Relaxed crystal structures

YZrCu4Si4 (P4/mmm), relaxed in r2SCAN:
{"group": "P4/mmm", "cell": {"a": 3.866, "c": 9.962}, "sites": [["Y", "1a", 0, 0, 0], ["Zr", "1d", 0.5, 0.5, 0.5], ["Cu", "4i", 0, 0.5, 0.2536], ["Si", "2g", 0, 0, 0.3851], ["Si", "2h", 0.5, 0.5, 0.1179]]}

CaYBe4Si4 (P4/mmm), relaxed in r2SCAN:
{"group": "P4/mmm", "cell": {"a": 3.933, "c": 9.627}, "sites": [["Y", "1a", 0, 0, 0], ["Ca", "1d", 0.5, 0.5, 0.5], ["Be", "4i", 0, 0.5, 0.2484], ["Si", "2g", 0, 0, 0.3736], ["Si", "2h", 0.5, 0.5, 0.1222]]}

ScZrCo4Si4 (P4/mmm), relaxed in r2SCAN:
{"group": "P4/mmm", "cell": {"a": 3.731, "c": 9.578}, "sites": [["Sc", "1a", 0, 0, 0], ["Zr", "1d", 0.5, 0.5, 0.5], ["Co", "4i", 0, 0.5, 0.2498], ["Si", "2g", 0, 0, 0.3766], ["Si", "2h", 0.5, 0.5, 0.1242]]}

LiCaCo4Si4 (P4/mmm), relaxed in r2SCAN:
{"group": "P4/mmm", "cell": {"a": 3.811, "c": 9.71}, "sites": [["Li", "1a", 0, 0, 0], ["Ca", "1d", 0.5, 0.5, 0.5], ["Co", "4i", 0, 0.5, 0.2432], ["Si", "2g", 0, 0, 0.3618], ["Si", "2h", 0.5, 0.5, 0.1232]]}

YScCo4Si2B2 (P4/mmm), relaxed in r2SCAN:
{"group": "P4/mmm", "cell": {"a": 3.648, "c": 9.464}, "sites": [["Sc", "1a", 0, 0, 0], ["Y", "1d", 0.5, 0.5, 0.5], ["Co", "4i", 0, 0.5, 0.2577], ["B", "2g", 0, 0, 0.3428], ["Si", "2h", 0.5, 0.5, 0.1252]]}

SrCaBe4Si4 (P4/mmm), relaxed in r2SCAN:
{"group": "P4/mmm", "cell": {"a": 4.027, "c": 9.678}, "sites": [["Sr", "1a", 0, 0, 0], ["Ca", "1d", 0.5, 0.5, 0.5], ["Be", "4i", 0, 0.5, 0.253], ["Si", "2g", 0, 0, 0.3771], ["Si", "2h", 0.5, 0.5, 0.1279]]}

SrCaBe4Si4 (P2/m), no spin, relaxed in r2SCAN:
{"group": "P2/m", "cell": {"a": 4.039, "b": 4.006, "c": 9.687, "beta": 91.35}, "sites": [["Sr", "1a", 0, 0, 0], ["Ca", "1h", 0.5, 0.5, 0.5], ["Be", "2n", 0.0379, 0.5, 0.2524], ["Be", "2m", 0.4606, 0, 0.2553], ["Si", "2m", 0.9675, 0, 0.3764], ["Si", "2n", 0.5289, 0.5, 0.13]]}

LaThBe4Si4 (P4/mmm), relaxed in r2SCAN:
{"group": "P4/mmm", "cell": {"a": 4, "c": 9.957}, "sites": [["La", "1a", 0, 0, 0], ["Th", "1d", 0.5, 0.5, 0.5], ["Be", "4i", 0, 0.5, 0.2538], ["Si", "2g", 0, 0, 0.3752], ["Si", "2h", 0.5, 0.5, 0.1361]]}

ScZrFe4Si4 (P4/mmm), relaxed in r2SCAN:
{"group": "P4/mmm", "cell": {"a": 3.691, "c": 10.516}, "sites": [["Sc", "1a", 0, 0, 0], ["Zr", "1d", 0.5, 0.5, 0.5], ["Fe", "4i", 0, 0.5, 0.2501], ["Si", "2g", 0, 0, 0.39], ["Si", "2h", 0.5, 0.5, 0.1096]]}

CaYRu4Si4 (P4/mmm), relaxed in r2SCAN:
{"group": "P4/mmm", "cell": {"a": 4.183, "c": 9.562}, "sites": [["Y", "1a", 0, 0, 0], ["Ca", "1d", 0.5, 0.5, 0.5], ["Ru", "4i", 0, 0.5, 0.2468], ["Si", "2g", 0, 0, 0.3624], ["Si", "2h", 0.5, 0.5, 0.1327]]}

YCo2BeSi (P4/mmm), relaxed in r2SCAN:
{"group": "P4/mmm", "cell": {"a": 3.875, "c": 9.235}, "sites": [["Y", "1a", 0, 0, 0], ["Y", "1d", 0.5, 0.5, 0.5], ["Co", "4i", 0, 0.5, 0.2558], ["Be", "2g", 0, 0, 0.3578], ["Si", "2h", 0.5, 0.5, 0.1395]]}

SrAl3Si (P4/mmm), relaxed in r2SCAN:
{"group": "P4/mmm", "cell": {"a": 4.439, "c": 10.763}, "sites": [["Sr", "1a", 0, 0, 0], ["Sr", "1d", 0.5, 0.5, 0.5], ["Al", "4i", 0, 0.5, 0.2439], ["Al", "2g", 0, 0, 0.377], ["Si", "2h", 0.5, 0.5, 0.1165]]}
